Relaxed surfaces of ScIr2In (P4/mmm)

Miller indices refer to the conventional cell with roughly a = 4.4 Å, c = 3.5 Å. A slab's termination, or an adsorbate's site, needn't be the most stable one. Unless it was free, the lattice is the bulk crystal's, which may come from another functional.

A (111) slab with CO added as an adsorbate (1 C, 4 In, 8 Ir, 1 O and 4 Sc atoms), relaxed in RPBE with the first 8 atoms held:
18
Lattice="5.6617 0 0 2.2615 5.1904 0 0 0 21.9323" pbc="T T F"
In 3.908 2.56 5.979
Sc 0.09 0.059 6.198
Ir 6.778 2.819 6.333
Ir 5.292 5.088 6.333
In 1.717 1.125 8.539
Ir 4.558 1.121 8.514
Ir 2.848 3.731 8.514
Sc 5.627 3.686 8.589
Sc 3.427 2.23 10.866
Ir 4.494 4.81 10.938
In 7.36 4.83 10.857
Ir 6.26 2.227 10.953
Ir 3.864 0.793 13.1
Sc 1.156 0.814 13.22
In 5.04 3.347 13.35
Ir 2.154 3.394 13.346
C 2.349 3.659 15.172
O 2.424 3.774 16.333

A (111) slab with CO added as an adsorbate (1 C, 4 In, 8 Ir, 1 O and 4 Sc atoms), relaxed in RPBE with the first 8 atoms held:
18
Lattice="5.6617 0 0 2.2615 5.1904 0 0 0 21.9323" pbc="T T F"
In 3.908 2.56 5.979
Sc 0.09 0.059 6.198
Ir 6.778 2.819 6.333
Ir 5.292 5.088 6.333
In 1.717 1.125 8.539
Ir 4.558 1.121 8.514
Ir 2.848 3.731 8.514
Sc 5.627 3.686 8.589
In 7.339 4.809 10.846
Sc 3.433 2.249 10.853
Ir 6.224 2.188 10.955
Ir 4.491 4.831 10.955
Sc 1.15 0.753 13.244
Ir 3.997 0.935 13.192
Ir 2.455 3.292 13.192
In 5.351 3.505 13.387
C 3.073 2.013 14.646
O 2.944 1.929 15.835

A (111) slab (4 In, 8 Ir and 4 Sc atoms), relaxed in RPBE with the first 8 atoms held:
16
Lattice="5.6617 0 0 2.2615 5.1904 0 0 0 21.9323" pbc="T T F"
In 3.908 2.56 5.979
Sc 0.09 0.059 6.198
Ir 6.778 2.819 6.333
Ir 5.292 5.088 6.333
In 1.717 1.125 8.539
Ir 4.558 1.121 8.514
Ir 2.848 3.731 8.514
Sc 5.627 3.686 8.589
Sc 3.44 2.253 10.84
Ir 6.221 2.209 10.918
Ir 4.51 4.821 10.917
In 7.351 4.815 10.891
Ir 3.794 0.861 13.094
Ir 2.305 3.136 13.094
Sc 1.069 0.701 13.228
In 5.179 3.392 13.448

A (111) slab (7 In, 14 Ir and 7 Sc atoms), relaxed in r2SCAN:
28
Lattice="5.58 0 0 2.2105 5.1235 0 0 0 28.7584" pbc="T T F"
In 1.6 1.052 7.263
Sc 5.617 3.694 7.437
Ir 4.421 1.278 7.584
Ir 2.925 3.553 7.584
In 7.251 4.768 9.744
Sc 3.322 2.185 9.795
Ir 6.157 2.211 9.752
Ir 4.47 4.777 9.752
Ir 3.943 0.746 12.086
Sc 1.147 0.755 12.063
Ir 2.247 3.325 12.086
In 5.039 3.314 12.061
In 2.844 1.87 14.379
Ir 5.634 1.87 14.379
Ir 3.949 4.432 14.379
Sc 6.739 4.432 14.379
In 0.648 0.426 16.698
Ir 3.44 0.416 16.672
Ir 1.745 2.994 16.672
Sc 4.54 2.986 16.695
Ir 5.11 1.529 19.006
Sc 2.365 1.556 18.963
Ir 3.428 4.086 19.006
In 6.227 4.095 19.015
Ir 2.762 0.187 21.174
Ir 1.266 2.462 21.174
Sc 0.07 0.046 21.321
In 4.087 2.688 21.495

A (101) slab (12 In, 24 Ir and 12 Sc atoms), relaxed in r2SCAN:
48
Lattice="5.58 0 0 0 8.6722 0 0 0 31.2749" pbc="T T F"
Sc 0.079 0 7.568
Ir 2.681 0 7.814
In 3.968 2.275 8.685
In 3.968 6.397 8.685
Ir 1.14 2.021 8.89
Ir 1.14 6.651 8.89
Sc 2.194 4.336 10.11
Ir 4.988 0 10.239
Ir 4.982 4.336 10.151
Sc 2.269 0 10.301
Ir 3.332 2.199 11.543
Ir 3.332 6.473 11.543
In 0.538 2.178 11.553
In 0.538 6.495 11.553
Sc 4.428 0 12.924
Ir 1.658 4.336 12.872
Sc 4.439 4.336 12.869
Ir 1.631 0 12.965
In 2.746 2.176 14.269
Ir 5.531 2.171 14.279
In 2.746 6.496 14.269
Ir 5.531 6.501 14.279
Ir 3.836 0 15.648
Sc 1.054 4.336 15.621
Ir 3.847 4.336 15.627
Sc 1.049 0 15.654
Ir 2.152 2.165 16.996
In 4.937 2.16 17.005
Ir 2.152 6.507 16.996
In 4.937 6.512 17.005
Ir 0.472 4.336 18.31
Ir 0.445 0 18.403
Sc 3.244 0 18.406
Sc 3.255 4.336 18.351
Ir 4.351 2.137 19.732
In 1.565 2.158 19.722
In 1.565 6.514 19.722
Ir 4.351 6.535 19.732
Ir 2.695 4.336 21.036
Sc 5.414 4.336 20.974
Ir 2.701 0 21.124
Sc 5.489 0 21.165
Ir 0.964 2.315 22.385
Ir 0.964 6.357 22.385
In 3.715 2.061 22.59
In 3.715 6.611 22.59
Ir 5.002 4.336 23.461
Sc 2.024 4.336 23.707

A (100) slab (4 In, 8 Ir and 4 Sc atoms), relaxed in r2SCAN with the first 8 atoms held:
16
Lattice="3.5121 0 0 0 4.3361 0 0 0 30.0763" pbc="T T F"
Sc 0 0 11.786
Ir 1.756 2.168 11.786
Ir 1.756 0 13.954
In 0 2.168 13.954
Sc 0 0 16.122
Ir 1.756 2.168 16.122
Ir 1.756 0 18.29
In 0 2.168 18.29
Sc 0 0 7.388
Ir 1.756 2.168 7.57
Ir 1.756 0 9.622
In 0 2.168 9.64
Ir 1.756 2.168 20.446
Sc 0 0 20.495
Ir 1.756 0 22.496
In 0 2.168 22.797

A (110) slab (10 In, 20 Ir and 10 Sc atoms), relaxed in r2SCAN:
40
Lattice="6.1321 0 0 0 7.0241 0 0 0 30.2304" pbc="T T F"
Ir 1.337 5.268 7.743
Ir 4.795 5.268 7.743
In 3.066 0.046 8.849
In 3.066 3.466 8.849
Sc 0 3.518 9.069
Sc 0 7.019 9.069
Ir 1.574 1.756 10.483
Ir 4.559 1.756 10.483
Ir 1.551 5.268 10.569
Ir 4.581 5.268 10.569
Sc 3.066 3.513 12.029
Sc 3.066 7.023 12.029
In 0 0.012 12.065
In 0 3.5 12.065
Ir 1.533 1.756 13.597
Ir 4.599 1.756 13.597
Ir 1.542 5.268 13.578
Ir 4.59 5.268 13.578
Sc 0 0 15.115
In 3.066 0 15.115
Sc 0 3.512 15.115
In 3.066 3.512 15.115
Ir 1.533 5.268 16.633
Ir 4.599 5.268 16.633
Ir 1.542 1.756 16.652
Ir 4.59 1.756 16.652
Sc 3.066 0.001 18.201
In 0 3.524 18.166
Sc 3.066 3.511 18.201
In 0 7.012 18.166
Ir 1.551 1.756 19.661
Ir 4.581 1.756 19.661
Ir 1.574 5.268 19.747
Ir 4.559 5.268 19.747
Sc 0 0.006 21.161
Sc 0 3.507 21.161
In 3.066 3.558 21.382
In 3.066 6.978 21.382
Ir 1.337 1.756 22.488
Ir 4.795 1.756 22.488
